Relaxed point defects in Lu2ZrO5 (Cmcm)

Each is one defect in a periodic cell, named by the atoms that it adds and removes. Nearby atoms may have rearranged, and its site needn't be the most stable one. Unless it was free, the lattice is the bulk crystal's, which may come from another functional.

Zr in place of one Lu atom (Lu47O120Zr25, charge +1), relaxed in r2SCAN:
192
Lattice="0 10.9372 10.7724 0 10.9372 -10.7724 -12.1781 0 10.7724" pbc="T T T"
O -0.002 10.536 -9.482
Zr 0 8.986 -8.05
O -4.054 10.41 -6.658
O 0 7.734 -6.294
O -2.022 13.19 -6.275
Lu -0.001 12.469 -6.058
Lu -4.062 9.41 -4.688
Lu 0 9.418 -4.676
Lu -2.029 14.882 -4.675
O -2.028 8.693 -4.491
O 0 14.164 -4.483
O -2.027 6.001 -4.108
O -4.057 11.466 -4.106
O -0.003 11.47 -4.101
Zr -2.029 7.443 -2.692
O -4.056 8.139 -2.69
O 0 8.15 -2.69
Zr -4.058 12.907 -2.686
Zr 0 12.912 -2.678
O -6.096 13.603 -2.686
O -2.03 13.616 -2.684
O 0 19.104 -2.677
O -2.012 5.992 -1.278
O -8.124 11.464 -1.276
O -4.053 11.465 -1.272
O -2.017 16.947 -1.265
O -6.083 8.687 -0.891
O -2.027 8.681 -0.884
O -4.062 14.164 -0.888
O 0 14.166 -0.886
O -0.001 3.179 -0.822
Lu -2.035 3.952 -0.705
Lu -8.109 9.407 -0.691
Lu -4.056 9.408 -0.688
Lu 0 9.41 -0.683
Lu -6.094 14.875 -0.69
Lu -2.031 14.888 -0.684
Lu 0 20.357 -0.693
Zr 0 1.535 0.677
Lu -6.091 6.994 0.695
Lu -2.03 6.988 0.696
Lu -8.123 12.453 0.693
Lu -4.06 12.465 0.697
Lu 0.001 12.468 0.702
Lu -2.024 17.946 0.703
O -1.954 2.172 0.877
O -8.125 7.712 0.899
O -4.059 7.707 0.9
O 0 7.707 0.904
O -10.224 13.109 0.877
O -6.098 13.171 0.899
O -2.03 13.191 0.901
O -4.053 18.649 0.899
O 0 18.729 0.896
O -6.088 4.936 1.278
O -2.038 4.913 1.267
O -8.116 10.407 1.278
O -4.056 10.408 1.279
O -0.002 10.41 1.285
O -6.095 15.872 1.278
O -2.014 15.89 1.286
O -0.001 2.738 2.63
O -4.031 2.792 2.675
Zr -6.085 3.496 2.694
Zr -2.031 3.504 2.711
O -10.156 8.287 2.698
O -6.088 8.265 2.695
O -2.027 8.257 2.697
Zr -8.112 8.969 2.699
Zr -4.058 8.967 2.696
Zr 0 8.969 2.698
O -8.148 13.729 2.675
O -4.064 13.741 2.695
O 0 13.733 2.704
Zr -10.149 14.441 2.711
Zr -6.093 14.433 2.693
Zr -2.03 14.441 2.697
O -2.022 19.224 2.697
Zr -4.067 19.906 2.698
O -10.146 4.947 4.114
O -6.074 4.937 4.111
O -2.002 4.939 4.11
O -12.176 10.423 4.12
O -8.119 10.411 4.115
O -4.056 10.41 4.114
O -10.174 15.876 4.11
O -6.1 15.874 4.11
O -2.027 15.884 4.114
O -6.08 2.242 4.489
O -8.121 7.714 4.494
O -4.06 7.712 4.497
O 0 7.718 4.502
O -10.158 13.189 4.497
O -6.099 13.179 4.489
O -2.03 13.186 4.499
O -8.119 18.649 4.497
O -4.057 18.651 4.493
Lu -4.053 1.526 4.702
Lu -10.147 7.002 4.696
Lu -6.09 6.995 4.695
Lu -2.03 7.002 4.701
Lu -8.126 12.464 4.702
Lu -4.064 12.466 4.691
Lu 0 12.468 4.693
Lu -6.089 17.933 4.695
Lu -2.032 17.939 4.696
Lu -10.142 3.949 6.075
Lu -6.087 3.939 6.081
Lu -8.117 9.41 6.085
Lu -4.062 9.408 6.08
Lu 0 9.406 6.08
Lu -10.15 14.882 6.097
Lu -6.091 14.876 6.08
Lu -2.037 14.886 6.075
Lu -8.117 20.345 6.081
O -8.12 3.224 6.284
O -4.057 3.224 6.284
O -10.151 8.693 6.281
O -6.09 8.69 6.284
O -2.03 8.694 6.283
O -8.121 14.161 6.284
O -4.059 14.161 6.284
O 0 14.162 6.29
O -6.089 19.627 6.283
O -10.157 6.001 6.664
O -6.095 5.993 6.663
O -2.03 6 6.669
O -8.128 11.466 6.667
O -4.055 11.467 6.664
O -0.001 11.462 6.701
O -10.153 16.937 6.669
O -6.089 16.931 6.663
Zr -8.117 1.968 8.078
O -10.163 2.685 8.089
Zr -10.149 7.444 8.08
Zr -6.091 7.434 8.081
Zr -2.032 7.444 8.085
O -8.122 8.139 8.083
O -4.058 8.14 8.086
Zr -8.12 12.907 8.087
Zr -4.062 12.904 8.077
Zr 0 12.928 8.059
O -10.149 13.616 8.088
O -6.083 13.603 8.086
O -2.016 13.622 8.089
Zr -10.146 18.381 8.085
Zr -6.087 18.372 8.081
O -8.12 19.077 8.086
O -10.163 5.992 9.494
O -6.093 5.991 9.498
O -12.176 11.466 9.505
O -8.12 11.465 9.501
O -4.05 11.464 9.496
O -10.157 16.947 9.507
O -6.081 16.929 9.499
O -8.133 3.215 9.895
O -10.151 8.681 9.888
O -6.095 8.687 9.881
O -2.029 8.709 9.884
O -8.116 14.164 9.884
O -4.046 14.152 9.895
O -10.149 19.646 9.883
Lu -10.145 3.952 10.067
Lu -8.123 9.408 10.085
Lu -4.069 9.407 10.081
Lu -10.146 14.888 10.089
Lu -6.084 14.875 10.083
Lu -10.148 6.988 11.468
Lu -6.087 6.993 11.467
Lu -8.117 12.465 11.47
Lu -4.055 12.453 11.465
Lu -10.154 17.947 11.475
O -8.119 7.707 11.672
O -10.147 13.191 11.673
O -6.08 13.171 11.671
O -10.145 4.914 12.04
O -4.067 10.407 12.05
O -8.128 10.408 12.052
O -10.167 15.89 12.058
O -10.151 8.257 13.469
O -6.091 8.265 13.467
Zr -8.121 8.967 13.469
O -8.114 13.741 13.468
Zr -10.147 14.442 13.469
O -12.176 10.415 14.894
O -8.117 10.41 14.887
O -10.148 13.185 15.271
Lu -10.149 7.002 15.474
Lu -8.114 12.466 15.464
O -10.149 8.693 17.056
O -8.13 11.467 17.437
O -12.175 11.52 20.359

Lu in place of one Zr atom (Lu49O120Zr23, charge -1), relaxed in r2SCAN:
192
Lattice="0 10.9372 10.7724 0 10.9372 -10.7724 -12.1781 0 10.7724" pbc="T T T"
O -0.002 10.411 -9.489
Zr 0 8.966 -8.077
O 0 7.716 -6.278
O -2.035 13.172 -6.284
Lu 0 12.466 -6.085
Lu -4.057 9.407 -4.694
Lu 0 9.414 -4.69
Lu -2.034 14.876 -4.697
O -2.029 8.697 -4.495
O 0 14.171 -4.509
O -4.06 11.462 -4.112
O -0.004 11.473 -4.125
Zr -2.027 7.437 -2.69
O -4.063 8.139 -2.698
O 0 8.126 -2.709
Zr -4.057 12.904 -2.694
Zr 0 12.916 -2.701
O -6.089 13.604 -2.693
O -2.035 13.613 -2.699
O 0 19.064 -2.675
O -2.048 5.987 -1.287
O -8.119 11.461 -1.276
O -4.054 11.464 -1.277
O -2.03 16.934 -1.267
O 0 3.235 -0.877
O -6.094 8.688 -0.899
O -2.035 8.694 -0.912
O -4.058 14.158 -0.897
O 0 14.182 -0.916
Lu -2.035 3.941 -0.689
Lu -8.122 9.407 -0.693
Lu -4.06 9.404 -0.692
Lu 0 9.417 -0.682
Lu -6.086 14.872 -0.693
Lu -2.029 14.88 -0.69
Lu 0 20.352 -0.691
Lu 0.001 1.53 0.701
Lu -6.096 6.988 0.689
Lu -2.028 6.999 0.694
Lu -8.114 12.458 0.693
Lu -4.047 12.454 0.695
Lu -0.001 12.462 0.68
Lu -2.024 17.932 0.695
O 0 7.671 0.809
O -2.034 2.236 0.9
O -8.124 7.712 0.892
O -4.079 7.716 0.87
O -10.143 13.174 0.9
O -6.08 13.172 0.894
O -2.028 13.191 0.892
O -4.053 18.649 0.892
O 0 18.653 0.896
O -0.005 10.453 1.195
O -6.097 4.932 1.276
O -2.042 4.936 1.276
O -8.113 10.405 1.278
O -4.048 10.402 1.278
O -6.086 15.869 1.276
O -2.027 15.879 1.281
O -4.066 2.792 2.692
O 0 2.806 2.694
Zr -6.096 3.489 2.692
Zr -2.034 3.499 2.694
O -6.096 8.242 2.693
O -2.11 8.173 2.692
O -10.149 8.266 2.694
Zr -4.051 8.944 2.693
Zr -8.117 8.959 2.693
Lu 0 8.962 2.693
O -8.112 13.729 2.693
O -4.056 13.725 2.693
O 0 13.74 2.695
Zr -10.144 14.436 2.694
Zr -6.082 14.426 2.693
Zr -2.021 14.433 2.695
O -2.029 19.203 2.694
Zr -4.061 19.896 2.693
O -6.092 4.932 4.108
O -2.036 4.935 4.111
O -12.175 10.41 4.107
O -8.107 10.406 4.106
O -4.041 10.401 4.107
O -10.135 15.872 4.112
O -6.08 15.869 4.108
O -2.022 15.88 4.109
O -4.065 21.343 4.106
O -6.098 2.235 4.492
O -8.125 7.713 4.496
O -4.079 7.715 4.517
O -10.143 13.172 4.489
O -6.08 13.172 4.492
O -2.028 13.191 4.498
O -8.099 18.652 4.517
O -4.054 18.65 4.496
O 0 7.67 4.577
Lu -4.064 1.522 4.69
Lu -10.153 6.997 4.694
Lu -6.097 6.989 4.695
Lu -2.028 6.998 4.691
Lu -8.113 12.459 4.69
Lu -4.046 12.453 4.688
Lu -0.001 12.464 4.71
Lu -6.081 17.926 4.695
Lu -2.024 17.934 4.694
Lu -10.149 3.942 6.08
Lu -6.092 3.934 6.076
Lu -8.121 9.407 6.078
Lu -4.058 9.403 6.076
Lu 0.001 9.414 6.07
Lu -10.144 14.876 6.076
Lu -6.086 14.871 6.076
Lu -2.03 14.879 6.08
Lu -8.12 20.34 6.076
O -8.119 3.22 6.281
O -4.064 3.217 6.274
O -10.149 8.697 6.277
O -6.093 8.689 6.283
O -2.034 8.691 6.297
O -8.114 14.154 6.274
O -4.058 14.156 6.281
O 0 14.182 6.304
O -6.085 19.626 6.283
O -10.147 5.998 6.655
O -6.097 5.988 6.662
O -2.052 5.987 6.673
O -8.122 11.462 6.661
O -4.056 11.463 6.661
O -0.002 11.478 6.702
O -10.131 16.923 6.673
O -6.084 16.925 6.663
O -2.037 16.935 6.655
Zr -8.122 1.966 8.078
O -10.143 2.676 8.087
Zr -10.15 7.437 8.082
Zr -6.089 7.435 8.078
Zr -2.026 7.436 8.077
O -8.115 8.139 8.074
O -4.062 8.138 8.084
Zr -8.121 12.904 8.079
Zr -4.056 12.903 8.078
Zr 0.001 12.915 8.089
O -10.143 13.612 8.073
O -6.089 13.604 8.079
O -2.034 13.612 8.087
Zr -10.151 18.373 8.077
Zr -6.089 18.372 8.078
O -8.116 19.075 8.084
O -10.124 5.988 9.486
O -6.081 5.989 9.495
O -12.176 11.48 9.46
O -8.12 11.464 9.495
O -4.054 11.461 9.496
O -10.142 16.934 9.505
O -6.093 16.925 9.494
O -8.115 3.217 9.882
O -10.143 8.695 9.86
O -6.084 8.689 9.873
O -2.028 8.695 9.882
O -8.12 14.157 9.875
O -4.064 14.154 9.882
O -10.15 19.632 9.882
Lu -10.143 3.941 10.084
Lu -8.118 9.404 10.081
Lu -4.056 9.407 10.079
Lu -10.149 14.879 10.082
Lu -6.092 14.872 10.079
Lu -10.149 6.999 11.466
Lu -6.082 6.989 11.461
Lu -8.132 12.454 11.467
Lu -4.064 12.459 11.465
Lu -10.153 17.931 11.467
O -8.099 7.716 11.642
O -10.15 13.191 11.664
O -6.098 13.171 11.666
O -10.142 4.937 12.049
O -8.137 10.402 12.051
O -4.07 10.405 12.051
O -10.156 15.879 12.052
O -10.068 8.173 13.464
O -6.081 8.242 13.465
Zr -8.127 8.944 13.465
O -8.123 13.726 13.465
Zr -10.158 14.433 13.467
O -8.13 10.401 14.88
O -10.151 15.88 14.881
O -12.174 10.453 14.965
O -10.151 13.191 15.27
Lu -10.149 6.998 15.463
Lu -8.132 12.454 15.461
O -10.143 8.691 17.069
O -8.126 11.463 17.434
O -12.174 11.473 20.287
